Relaxed surfaces of Li7Nb9O18 (P63/mmc)

Miller indices refer to the conventional cell with roughly a = 8.8 Å, c = 10.4 Å. A slab's termination, or an adsorbate's site, needn't be the most stable one. Unless it was free, the lattice is the bulk crystal's, which may come from another functional.

A (10-10) slab (28 Li, 36 Nb and 72 O atoms), relaxed in r2SCAN:
136
Lattice="8.7667 0 0 0 10.4241 0 0 0 30.8364" pbc="T T F"
Nb 2.922 2.606 7.512
Nb 5.845 2.606 7.512
Nb 0 2.606 7.556
O 1.502 1.342 8.206
O 4.383 1.321 8.206
O 7.265 1.342 8.206
O 1.502 3.87 8.206
O 4.383 3.892 8.206
O 7.265 3.87 8.206
Li 2.759 5.307 9.281
Li 6.007 5.307 9.281
Li 2.759 10.33 9.281
Li 6.007 10.33 9.281
Nb 1.444 2.606 9.977
Nb 4.383 2.606 9.955
Nb 7.323 2.606 9.977
O 4.383 6.522 10.023
O 4.383 9.114 10.023
O 1.517 6.559 10.078
O 7.25 6.559 10.078
O 1.517 9.077 10.078
O 7.25 9.077 10.078
Nb 0 7.818 10.663
O 0 1.34 10.839
O 2.923 1.313 10.772
O 5.844 1.313 10.772
O 0 3.872 10.839
O 2.923 3.899 10.772
O 5.844 3.899 10.772
Nb 2.94 7.818 10.755
Nb 5.827 7.818 10.755
Li 1.362 5.261 11.68
Li 4.383 5.26 11.656
Li 7.404 5.261 11.68
Li 1.362 10.375 11.68
Li 4.383 10.376 11.656
Li 7.404 10.375 11.68
O 0 6.584 12.381
O 0 9.053 12.381
Nb 0 2.606 12.506
Nb 2.931 2.606 12.479
Nb 5.836 2.606 12.479
O 2.919 6.537 12.461
O 5.848 6.537 12.461
O 2.919 9.099 12.461
O 5.848 9.099 12.461
O 1.501 1.333 13.293
O 4.383 1.297 13.316
O 7.266 1.333 13.293
O 1.501 3.879 13.293
O 4.383 3.915 13.316
O 7.266 3.879 13.293
Nb 1.438 7.818 13.322
Nb 4.383 7.818 13.298
Nb 7.329 7.818 13.322
Li 2.894 0.001 14.244
Li 5.872 0.001 14.244
Li 2.894 5.211 14.244
Li 5.872 5.211 14.244
O 4.383 6.549 14.948
O 4.383 9.087 14.948
Nb 1.442 2.606 14.989
Nb 4.383 2.606 15.021
Nb 7.325 2.606 14.989
O 1.501 6.551 15.005
O 7.265 6.551 15.005
O 1.501 9.085 15.005
O 7.265 9.085 15.005
O 2.882 1.339 15.832
O 5.885 1.339 15.832
O 2.882 3.873 15.832
O 5.885 3.873 15.832
Nb 0 7.818 15.815
Nb 2.942 7.818 15.847
Nb 5.825 7.818 15.847
O 0 1.337 15.889
O 0 3.875 15.889
Li 1.489 5.213 16.592
Li 7.278 5.213 16.592
Li 1.489 10.423 16.592
Li 7.278 10.423 16.592
Nb 0 2.606 17.538
Nb 2.946 2.606 17.515
Nb 5.821 2.606 17.515
O 0 6.509 17.52
O 2.882 6.545 17.543
O 5.885 6.545 17.543
O 0 9.127 17.52
O 2.882 9.091 17.543
O 5.885 9.091 17.543
Nb 4.383 7.818 18.331
O 1.464 1.325 18.375
O 7.302 1.325 18.375
O 1.464 3.887 18.375
O 7.302 3.887 18.375
Nb 1.452 7.818 18.357
Nb 7.314 7.818 18.357
O 4.383 1.371 18.455
O 4.383 3.841 18.455
Li 0 0.048 19.181
Li 3.021 0.049 19.156
Li 5.746 0.049 19.156
Li 0 5.164 19.181
Li 3.021 5.163 19.156
Li 5.746 5.163 19.156
O 4.383 6.552 19.997
O 4.383 9.084 19.997
Nb 1.443 2.606 20.081
Nb 7.323 2.606 20.081
O 1.46 6.525 20.064
O 7.306 6.525 20.064
O 1.46 9.111 20.064
O 7.306 9.111 20.064
Nb 4.383 2.606 20.173
O 0 1.31 20.813
O 2.866 1.347 20.758
O 5.9 1.347 20.758
O 0 3.902 20.813
O 2.866 3.865 20.758
O 5.9 3.865 20.758
Nb 0 7.818 20.882
Nb 2.94 7.818 20.859
Nb 5.827 7.818 20.859
Li 1.624 0.095 21.555
Li 7.143 0.095 21.555
Li 1.624 5.118 21.555
Li 7.143 5.118 21.555
O 0 6.533 22.631
O 2.881 6.554 22.631
O 5.885 6.554 22.631
O 0 9.104 22.631
O 2.881 9.082 22.631
O 5.885 9.082 22.631
Nb 1.462 7.818 23.324
Nb 4.383 7.818 23.281
Nb 7.305 7.818 23.324

A (10-14) slab (70 Li, 90 Nb and 180 O atoms), relaxed in r2SCAN with the first 162 atoms held:
340
Lattice="8.7667 0 0 0 32.1081 0 0 0 29.0089" pbc="T T F"
Li 1.502 0.923 11.652
Li 7.265 0.923 11.652
O 0 12.575 11.745
Li 1.502 16.977 11.652
Li 7.265 16.977 11.652
O 1.464 4.609 11.771
O 4.383 4.573 11.818
O 7.303 4.609 11.771
O 2.919 12.632 11.759
O 5.848 12.632 11.759
Nb 1.437 8.233 11.898
Nb 4.383 8.194 11.911
Nb 7.33 8.233 11.898
Nb 0 23.502 12.168
Nb 2.947 23.462 12.181
Nb 5.82 23.462 12.181
O 1.464 19.064 12.32
O 4.383 19.121 12.334
O 7.303 19.064 12.32
O 0 27.123 12.261
O 2.919 27.087 12.308
O 5.848 27.087 12.308
Li 2.881 14.718 12.427
Li 5.886 14.718 12.427
Li 2.881 30.772 12.427
Li 5.886 30.772 12.427
O 1.5 10.247 12.542
O 7.267 10.247 12.542
O 0 2.21 12.594
O 2.883 2.246 12.618
O 5.884 2.246 12.618
O 4.383 10.233 12.583
Nb 0 5.812 12.729
Nb 2.946 5.839 12.72
Nb 5.821 5.839 12.72
Nb 1.448 21.075 13.001
Nb 4.383 21.109 12.989
Nb 7.318 21.075 13.001
O 1.502 24.662 13.106
O 4.383 24.726 13.082
O 7.264 24.662 13.106
O 0 16.725 13.158
O 2.881 16.66 13.179
O 5.886 16.66 13.179
Li 1.379 12.257 13.272
Li 4.383 12.257 13.272
Li 7.388 12.257 13.272
Li 1.379 28.311 13.272
Li 4.383 28.311 13.272
Li 7.388 28.311 13.272
O 0 7.789 13.386
O 2.881 7.855 13.365
O 5.886 7.855 13.365
O 1.502 31.961 13.438
O 7.264 31.961 13.438
Nb 1.448 3.439 13.543
Nb 7.318 3.439 13.543
O 4.383 31.896 13.462
Nb 4.383 3.406 13.555
Nb 0 18.703 13.815
Nb 2.946 18.676 13.824
Nb 5.821 18.676 13.824
O 0 22.305 13.95
O 2.883 22.269 13.926
O 5.884 22.269 13.926
O 1.5 14.268 14.002
O 4.383 14.281 13.961
O 7.267 14.268 14.002
Li 2.881 9.796 14.117
Li 5.886 9.796 14.117
Li 2.881 25.85 14.117
Li 5.886 25.85 14.117
O 4.383 5.394 14.21
O 1.464 5.451 14.224
O 7.303 5.451 14.224
O 2.919 29.536 14.236
O 5.848 29.536 14.236
O 0 29.5 14.283
Nb 0 1.013 14.376
Nb 2.947 1.052 14.363
Nb 5.82 1.052 14.363
Nb 1.437 16.282 14.646
Nb 4.383 16.321 14.633
Nb 7.33 16.282 14.646
O 4.383 19.942 14.726
O 0 11.94 14.799
O 2.919 11.883 14.785
O 5.848 11.883 14.785
O 1.464 19.906 14.773
O 7.303 19.906 14.773
Li 1.502 7.537 14.892
Li 7.265 7.537 14.892
Li 1.502 23.591 14.892
Li 7.265 23.591 14.892
O 0 3.052 15.048
O 2.883 3.066 15.007
O 5.884 3.066 15.007
O 4.383 27.137 15.059
O 1.5 27.173 15.083
O 7.267 27.173 15.083
Nb 4.383 30.739 15.194
Nb 1.438 30.766 15.185
Nb 7.329 30.766 15.185
Nb 0 13.928 15.454
Nb 2.935 13.894 15.465
Nb 5.832 13.894 15.465
O 0 17.546 15.547
O 1.502 9.479 15.644
O 4.383 9.545 15.623
O 7.264 9.479 15.644
O 2.881 17.481 15.571
O 5.886 17.481 15.571
Li 0 5.076 15.737
Li 3.004 5.076 15.737
Li 5.762 5.076 15.737
Li 0 21.13 15.737
Li 3.004 21.13 15.737
Li 5.762 21.13 15.737
O 1.502 0.674 15.83
O 7.264 0.674 15.83
O 4.383 0.608 15.851
O 0 24.715 15.926
O 2.881 24.78 15.903
O 5.886 24.78 15.903
Nb 0 28.333 16.02
Nb 2.935 28.367 16.008
Nb 5.832 28.367 16.008
Nb 1.438 11.495 16.289
Nb 4.383 11.522 16.28
Nb 7.329 11.495 16.289
O 0 7.1 16.426
O 1.5 15.088 16.391
O 4.383 15.124 16.415
O 7.267 15.088 16.391
O 2.883 7.087 16.467
O 5.884 7.087 16.467
Li 1.502 2.616 16.582
Li 7.265 2.616 16.582
Li 1.502 18.67 16.582
Li 7.265 18.67 16.582
O 4.383 22.319 16.747
O 1.464 22.355 16.701
O 7.303 22.355 16.701
O 0 30.321 16.674
O 2.919 30.378 16.689
O 5.848 30.378 16.689
Nb 4.383 25.94 16.841
Nb 1.437 25.979 16.828
Nb 7.33 25.979 16.828
Nb 0 9.14 17.097
Nb 2.947 9.101 17.111
Nb 5.82 9.101 17.111
O 1.464 4.702 17.249
O 7.303 4.702 17.249
O 2.919 12.725 17.238
O 5.848 12.725 17.238
O 0 12.761 17.191
O 4.383 4.759 17.264
Li 2.881 0.356 17.357
Li 5.886 0.356 17.357
Li 2.881 16.41 17.357
Li 5.886 16.41 17.357
O 1.472 1.363 7.541
O 7.295 1.363 7.541
O 4.383 1.504 7.577
O 0 16.681 7.666
O 2.917 16.691 7.662
O 5.85 16.691 7.662
O 0 31.236 8.274
O 2.843 31.253 8.338
O 5.924 31.253 8.338
O 4.383 14.213 8.541
Nb 1.453 17.744 8.537
Nb 4.383 17.718 8.544
Nb 7.314 17.744 8.537
Nb 0 1.078 8.632
Li 4.383 10.869 8.609
O 1.458 14.228 8.57
O 7.309 14.228 8.57
Li 1.44 10.807 8.656
Li 7.327 10.807 8.656
Nb 3.004 1.103 8.863
Nb 5.762 1.103 8.863
O 1.468 28.708 9.103
O 7.299 28.708 9.103
O 4.383 28.77 9.11
O 0 11.767 9.281
O 2.913 11.763 9.269
O 5.854 11.763 9.269
Nb 0 15.403 9.422
Nb 2.931 15.382 9.399
Nb 5.836 15.382 9.399
Li 2.848 24.478 9.431
Li 5.919 24.478 9.431
Li 2.883 8.271 9.546
Li 5.884 8.271 9.546
Nb 1.446 30.617 9.696
Nb 7.32 30.617 9.696
Nb 4.383 30.764 9.705
O 1.478 2.086 9.903
O 4.383 2.145 9.945
O 7.288 2.086 9.903
O 2.911 26.245 9.912
O 5.856 26.245 9.912
O 0 26.265 9.95
O 1.494 9.417 10.044
O 4.383 9.362 9.974
O 7.273 9.417 10.044
O 2.879 17.647 9.982
O 5.888 17.647 9.982
O 0 17.528 10.061
Nb 4.383 13.028 10.236
Nb 1.453 13.041 10.262
Nb 7.313 13.041 10.262
Li 1.505 21.94 10.289
Li 7.261 21.94 10.289
Li 1.5 5.836 10.358
Li 7.267 5.836 10.358
Nb 0 28.291 10.49
Nb 2.955 28.272 10.489
Nb 5.811 28.272 10.489
O 0 31.97 10.504
O 1.507 23.817 10.649
O 7.259 23.817 10.649
O 4.383 23.9 10.613
O 2.832 31.879 10.645
O 5.934 31.879 10.645
Li 0 2.971 10.847
Li 3.009 3.071 10.922
Li 5.757 3.071 10.922
O 0 6.931 10.899
O 2.884 7.002 10.888
O 5.883 7.002 10.888
O 4.383 15.016 10.894
O 1.514 15.091 10.892
O 7.252 15.091 10.892
Nb 0 10.599 11.077
Nb 2.927 10.622 11.078
Nb 5.84 10.622 11.078
Li 0 19.284 11.05
Li 2.966 19.299 11.1
Li 5.801 19.299 11.1
O 0 21.418 11.402
Nb 1.43 25.868 11.37
Nb 4.383 25.903 11.357
Nb 7.337 25.868 11.37
O 1.495 29.465 11.444
O 7.272 29.465 11.444
O 2.885 21.402 11.473
O 5.882 21.402 11.473
O 4.383 29.529 11.473
O 0 19.919 17.504
O 2.89 19.967 17.539
O 5.877 19.967 17.539
O 1.495 28.036 17.542
O 7.272 28.036 17.542
O 4.383 28.031 17.628
Nb 0 23.559 17.675
Nb 2.935 23.576 17.667
Nb 5.832 23.576 17.667
Nb 1.452 6.703 17.944
Nb 7.314 6.703 17.944
Li 1.43 30.183 17.887
Li 4.383 30.189 17.93
Li 7.337 30.183 17.887
Nb 4.383 6.746 17.956
O 2.882 2.218 18.128
O 5.885 2.218 18.128
O 0 2.294 18.127
O 1.5 10.312 18.115
O 7.267 10.312 18.115
O 4.383 10.411 18.097
Li 1.371 14.26 18.093
Li 7.396 14.26 18.093
Li 4.383 14.348 18.163
O 1.555 17.574 18.361
O 7.212 17.574 18.361
O 0 25.57 18.416
O 2.889 25.635 18.384
O 5.878 25.635 18.384
O 4.383 17.47 18.505
Nb 1.442 21.148 18.473
Nb 7.324 21.148 18.473
Nb 4.383 21.151 18.454
Li 2.873 11.466 18.666
Li 5.894 11.466 18.666
Li 2.878 27.514 18.682
Li 5.888 27.514 18.682
Nb 0 4.345 18.79
Nb 2.946 4.316 18.758
Nb 5.821 4.316 18.758
O 2.893 7.942 18.849
O 5.874 7.942 18.849
O 0 7.996 18.9
O 4.383 31.827 19.019
O 1.527 31.855 18.956
O 7.24 31.855 18.956
O 0 15.207 19.084
O 2.904 15.265 19.116
O 5.863 15.265 19.116
O 4.383 23.161 19.235
Nb 0 18.707 19.297
Nb 2.929 18.838 19.293
Nb 5.838 18.838 19.293
O 1.461 23.225 19.312
O 7.306 23.225 19.312
Li 1.485 25.125 19.474
Li 7.282 25.125 19.474
Nb 1.439 1.893 19.624
Nb 7.328 1.893 19.624
Nb 4.383 1.979 19.593
O 1.465 5.496 19.611
O 4.383 5.495 19.61
O 7.301 5.496 19.611
Li 1.516 8.914 19.586
Li 7.251 8.914 19.586
O 2.917 20.796 19.937
O 5.849 20.796 19.937
O 0 20.758 19.95
Nb 1.379 16.265 20.149
Nb 7.388 16.265 20.149
Li 2.954 22.578 20.349
Li 5.813 22.578 20.349
Nb 0 31.558 20.34
Nb 4.383 16.284 20.355
Li 0 22.51 20.397
O 0 3.045 20.481
O 2.908 3.07 20.457
O 5.859 3.07 20.457
Nb 2.893 31.715 20.513
Nb 5.873 31.715 20.513
O 1.53 18.248 20.673
O 7.237 18.248 20.673
O 4.383 18.255 20.722
O 1.494 30.634 21.231
O 7.273 30.634 21.231
O 0 15.891 21.44
O 4.383 0.411 21.488
O 2.912 16.037 21.463
O 5.855 16.037 21.463

A (0001) slab (14 Li, 18 Nb and 36 O atoms), relaxed in r2SCAN with the first 34 atoms held:
68
Lattice="8.7667 0 0 -4.3834 7.5922 0 0 0 23.8951" pbc="T T F"
Nb 1.448 0.836 9.996
Nb 7.318 0.836 9.996
Nb 4.383 0.872 9.996
Nb 0 3.401 9.996
Nb 2.947 3.36 9.996
Nb 5.82 3.36 9.996
Nb -1.438 5.891 9.996
Nb 1.438 5.891 9.996
Nb 4.383 5.92 9.996
O 0 1.691 11.293
O 2.883 1.665 11.259
O 5.884 1.665 11.259
O -1.502 4.194 11.26
O 1.502 4.194 11.26
O 4.383 4.263 11.259
O -2.919 6.747 11.293
O 2.919 6.747 11.293
O 0 6.796 11.26
Li 0 0 12.602
Li 3.004 0 12.602
Li 5.762 0 12.602
Li -1.502 2.602 12.602
Li 1.502 2.602 12.602
Li -2.881 4.99 12.602
Li 2.881 4.99 12.602
O 1.464 0.845 13.911
O 4.383 0.796 13.944
O 7.303 0.845 13.911
O 0 3.329 13.945
O 2.881 3.398 13.944
O 5.886 3.398 13.944
O -1.5 5.928 13.945
O 1.5 5.928 13.945
O 4.383 5.901 13.911
Li 0 0 7.632
Li 2.954 0.008 7.694
Li 5.813 0.008 7.694
Li 1.484 2.554 7.694
Li 7.283 2.554 7.694
Li 2.913 5.03 7.694
Li 5.854 5.03 7.694
O 0 1.698 8.605
O 2.884 1.665 8.649
O 5.883 1.665 8.649
O -1.5 4.195 8.649
O 1.5 4.195 8.649
O 4.383 4.262 8.649
O -2.913 6.743 8.605
O 2.913 6.743 8.605
O 0 6.794 8.649
Nb 0 1.659 15.247
Nb 2.958 1.708 15.218
Nb 5.809 1.708 15.218
Nb -1.428 4.237 15.235
Nb 1.428 4.237 15.235
Nb 4.383 4.177 15.218
Nb 0 6.71 15.235
Nb -2.947 6.763 15.247
Nb 2.947 6.763 15.247
O 4.383 0.826 16.378
O 1.482 0.855 16.381
O 7.285 0.855 16.381
O 0 3.354 16.393
O 2.907 3.383 16.378
O 5.86 3.383 16.378
O -1.479 5.915 16.393
O 1.479 5.915 16.393
O 4.383 5.881 16.381

A (11-24) slab (70 Li, 90 Nb and 180 O atoms), relaxed in r2SCAN:
340
Lattice="15.1844 0 0 0 20.3981 0 0 0 25.9698" pbc="T T F"
O 9.757 8.045 7.049
O 5.428 18.244 7.049
O 4.306 7.697 7.331
O 14.405 7.771 7.316
O 10.878 17.896 7.331
O 0.78 17.97 7.316
O 6.826 0.781 7.57
O 8.358 10.98 7.57
Nb 8.385 9.217 7.906
Nb 6.799 19.416 7.906
O 1.216 0.84 8.049
Li 7.519 4.009 7.962
Li 2.627 4.083 7.952
Li 12.547 4.109 7.954
O 13.969 11.039 8.049
Li 7.665 14.208 7.962
Li 2.638 14.309 7.954
Li 12.558 14.282 7.952
O 1.702 5.781 8.088
O 11.826 5.851 8.126
O 13.482 15.98 8.088
O 3.359 16.051 8.126
O 11.189 0.657 8.229
O 6.764 5.805 8.168
Nb 3.327 9.178 8.163
O 3.995 10.856 8.229
O 8.42 16.004 8.168
Nb 11.857 19.378 8.163
Nb 13.5 9.269 8.282
Nb 1.685 19.468 8.282
Nb 0.853 7.559 8.487
Nb 6.02 7.717 8.523
Nb 10.998 7.689 8.481
O 1.455 9.526 8.475
Nb 14.331 17.758 8.487
Nb 4.187 17.888 8.481
Nb 9.164 17.916 8.523
O 13.73 19.725 8.475
Li 0.22 2.341 8.691
Li 14.964 12.54 8.691
O 14.274 4.525 8.82
O 0.91 14.724 8.82
O 4.173 4.591 8.875
O 9.199 4.596 8.859
O 11.721 9.622 8.861
O 5.986 14.795 8.859
O 11.011 14.79 8.875
O 3.464 19.821 8.861
O 6.728 9.499 9.061
O 8.457 19.698 9.061
Nb 3.368 6.48 9.228
Nb 8.4 6.45 9.244
Nb 6.785 16.649 9.244
Nb 11.816 16.679 9.228
Li 7.621 1.425 9.255
Nb 13.469 6.464 9.257
Li 7.564 11.624 9.255
Nb 1.715 16.663 9.257
Li 2.629 1.392 9.419
Li 12.388 1.521 9.419
Li 12.556 11.591 9.419
Li 2.797 11.72 9.419
O 1.696 3.28 9.543
O 13.488 13.479 9.543
O 6.772 3.315 9.611
O 11.818 3.334 9.579
O 9.283 8.49 9.574
O 3.367 13.533 9.579
O 8.412 13.514 9.611
O 5.901 18.689 9.574
O 4.226 8.452 9.696
O 14.45 8.468 9.725
O 0.734 18.667 9.725
O 10.959 18.651 9.696
Li 10.009 0.227 9.978
Nb 0.806 5.172 9.956
Nb 5.866 5.202 9.998
Nb 10.927 5.212 9.971
Li 5.176 10.426 9.978
Nb 4.258 15.411 9.971
Nb 9.318 15.401 9.998
Nb 14.378 15.371 9.956
Li 14.842 0.039 10.136
Li 0.342 10.239 10.136
Li 4.873 0.061 10.155
Li 10.311 10.26 10.155
O 14.292 2.003 10.299
O 1.646 7.081 10.307
O 0.892 12.202 10.299
O 13.538 17.28 10.307
O 4.174 2.028 10.388
O 9.223 2.042 10.384
O 6.741 7.123 10.373
O 11.783 7.09 10.362
O 5.961 12.241 10.384
O 11.011 12.227 10.388
O 3.401 17.289 10.362
O 8.443 17.322 10.373
Nb 3.367 3.972 10.744
Nb 8.431 3.975 10.741
Nb 13.477 3.964 10.721
Nb 1.707 14.163 10.721
Nb 6.754 14.174 10.741
Nb 11.817 14.171 10.744
Li 7.571 9.055 10.839
Li 7.613 19.254 10.839
O 1.641 0.831 11.101
O 6.711 0.799 11.089
O 11.752 0.845 11.112
O 4.161 5.925 11.054
O 9.247 5.933 11.053
O 14.32 5.894 11.088
O 3.432 11.044 11.112
O 8.474 10.998 11.089
O 13.544 11.03 11.101
O 0.864 16.093 11.088
O 5.937 16.132 11.053
O 11.024 16.124 11.054
Nb 0.812 2.709 11.469
Nb 5.871 2.727 11.471
Nb 10.92 2.741 11.471
Nb 4.265 12.94 11.471
Nb 9.313 12.926 11.471
Nb 14.372 12.908 11.469
Li 10.18 7.728 11.6
Li 5.006 7.78 11.583
Li 0.024 7.876 11.56
Li 5.004 17.927 11.6
Li 10.178 17.98 11.583
Li 15.161 18.075 11.56
O 1.653 4.648 11.833
O 6.763 4.634 11.823
O 11.823 4.641 11.8
O 3.361 14.84 11.8
O 8.421 14.833 11.823
O 13.532 14.848 11.833
O 5.933 9.747 11.87
O 0.862 9.753 11.891
O 10.965 9.758 11.892
O 9.251 19.946 11.87
O 4.219 19.957 11.892
O 14.323 19.952 11.891
Nb 3.329 1.462 12.247
Nb 8.4 1.469 12.232
Nb 13.444 1.466 12.239
Li 12.577 6.616 12.229
Nb 1.74 11.665 12.239
Nb 6.784 11.668 12.232
Nb 11.855 11.661 12.247
Li 2.608 16.815 12.229
Li 7.598 6.495 12.308
Li 2.638 6.587 12.265
Li 7.586 16.694 12.308
Li 12.546 16.786 12.265
O 4.168 3.357 12.595
O 9.23 3.359 12.594
O 14.31 3.399 12.596
O 8.469 8.491 12.616
O 0.875 13.598 12.596
O 5.954 13.558 12.594
O 11.017 13.556 12.595
O 6.715 18.69 12.616
O 3.43 8.473 12.665
O 13.558 8.482 12.663
O 1.626 18.681 12.663
O 11.755 18.672 12.665
Nb 0.823 0.228 12.985
Nb 5.879 0.228 12.985
Nb 10.943 0.228 12.985
Li 0 5.327 12.985
Nb 4.241 10.427 12.985
Nb 9.305 10.427 12.985
Nb 14.361 10.427 12.985
Li 0 15.526 12.985
O 1.626 2.172 13.306
O 11.755 2.181 13.305
O 3.43 12.38 13.305
O 13.558 12.372 13.306
O 6.715 2.163 13.354
O 0.875 7.255 13.374
O 5.954 7.295 13.376
O 11.017 7.298 13.375
O 8.469 12.362 13.354
O 4.168 17.497 13.375
O 9.23 17.494 13.376
O 14.31 17.454 13.374
Li 2.608 4.038 13.741
Li 12.546 4.067 13.705
Li 7.586 4.159 13.662
Nb 1.74 9.188 13.731
Nb 6.784 9.185 13.738
Nb 11.855 9.192 13.723
Li 12.577 14.237 13.741
Li 2.638 14.266 13.705
Li 7.598 14.358 13.662
Nb 3.329 19.391 13.723
Nb 8.4 19.384 13.738
Nb 13.444 19.387 13.731
O 4.219 0.896 14.078
O 9.251 0.907 14.099
O 14.323 0.901 14.079
O 8.421 6.02 14.147
O 13.532 6.006 14.137
O 0.862 11.1 14.079
O 5.933 11.106 14.099
O 10.965 11.095 14.078
O 1.653 16.205 14.137
O 6.763 16.219 14.147
O 3.361 6.013 14.17
O 11.823 16.212 14.17
Li 15.161 2.778 14.409
Li 5.004 2.926 14.37
Li 10.178 2.874 14.387
Li 0.024 12.978 14.409
Li 5.006 13.073 14.387
Li 10.18 13.125 14.37
Nb 4.265 7.913 14.499
Nb 9.313 7.927 14.499
Nb 14.372 7.945 14.5
Nb 0.812 18.144 14.5
Nb 5.871 18.126 14.499
Nb 10.92 18.112 14.499
O 5.937 4.721 14.917
O 11.024 4.729 14.915
O 0.864 4.76 14.881
O 3.432 9.809 14.858
O 13.544 9.824 14.868
O 8.474 9.855 14.881
O 4.161 14.928 14.915
O 9.247 14.92 14.917
O 14.32 14.959 14.881
O 1.641 20.023 14.868
O 11.752 20.008 14.858
O 6.711 20.055 14.881
Li 7.613 1.6 15.131
Li 7.571 11.799 15.131
Nb 1.707 6.69 15.249
Nb 6.754 6.679 15.229
Nb 11.817 6.682 15.226
Nb 3.367 16.881 15.226
Nb 8.431 16.878 15.229
Nb 13.477 16.889 15.249
O 8.443 3.531 15.597
O 3.401 3.564 15.607
O 5.961 8.612 15.586
O 11.011 8.626 15.581
O 6.741 13.73 15.597
O 11.783 13.763 15.607
O 4.174 18.825 15.581
O 9.223 18.811 15.586
O 13.538 3.573 15.663
O 0.892 8.651 15.671
O 1.646 13.772 15.663
O 14.292 18.85 15.671
Li 4.873 0.394 15.815
Li 14.842 0.416 15.834
Li 0.342 10.615 15.834
Li 10.311 10.593 15.815
Li 10.009 0.228 15.992
Nb 4.258 5.442 15.998
Nb 9.318 5.452 15.971
Nb 14.378 5.482 16.014
Li 5.176 10.427 15.992
Nb 10.927 15.641 15.998
Nb 0.806 15.681 16.014
Nb 5.866 15.651 15.971
O 0.734 2.186 16.245
O 14.45 12.385 16.245
O 10.959 2.202 16.274
O 4.226 12.401 16.274
O 5.901 2.165 16.396
O 3.367 7.32 16.391
O 8.412 7.339 16.359
O 13.488 7.374 16.427
O 9.283 12.364 16.396
O 6.772 17.538 16.359
O 11.818 17.519 16.391
O 1.696 17.573 16.427
Li 2.797 9.134 16.551
Li 12.556 9.262 16.551
Li 12.388 19.333 16.551
Li 2.629 19.462 16.551
Nb 1.715 4.191 16.713
Nb 6.785 4.204 16.726
Nb 11.816 4.174 16.742
Li 7.564 9.229 16.715
Nb 3.368 14.373 16.742
Nb 8.4 14.403 16.726
Nb 13.469 14.39 16.713
Li 7.621 19.428 16.715
O 8.457 1.155 16.909
O 6.728 11.354 16.909
O 3.464 1.032 17.109
O 0.91 6.129 17.15
O 5.986 6.058 17.11
O 11.011 6.063 17.094
O 11.721 11.231 17.109
O 4.173 16.262 17.094
O 9.199 16.257 17.11
O 14.274 16.328 17.15
Li 14.964 8.314 17.279
Li 0.22 18.513 17.279
Nb 9.164 2.937 17.447
Nb 6.02 13.137 17.447
O 13.73 1.128 17.495
Nb 4.187 2.965 17.488
Nb 14.331 3.095 17.483
O 1.455 11.327 17.495
Nb 10.998 13.164 17.488
Nb 0.853 13.294 17.483
Nb 1.685 1.386 17.688
O 3.995 9.997 17.741
Nb 13.5 11.585 17.688
O 11.189 20.196 17.741
Nb 11.857 1.476 17.807
O 3.359 4.803 17.844
O 8.42 4.849 17.802
Nb 3.327 11.675 17.807
O 6.764 15.048 17.802
O 11.826 15.002 17.844
O 13.482 4.874 17.882
O 13.969 9.814 17.921
O 1.702 15.073 17.882
O 1.216 20.013 17.921
Li 2.638 6.545 18.015
Li 7.665 6.645 18.008
Li 12.558 6.571 18.018
Li 12.547 16.744 18.015
Li 2.627 16.77 18.018
Li 7.519 16.844 18.008
Nb 6.799 1.437 18.064
Nb 8.385 11.636 18.064
O 8.358 9.873 18.4
O 6.826 20.072 18.4
O 10.878 2.957 18.639
O 4.306 13.156 18.639
O 0.78 2.883 18.653
O 14.405 13.083 18.653
O 5.428 2.609 18.92
O 9.757 12.808 18.92
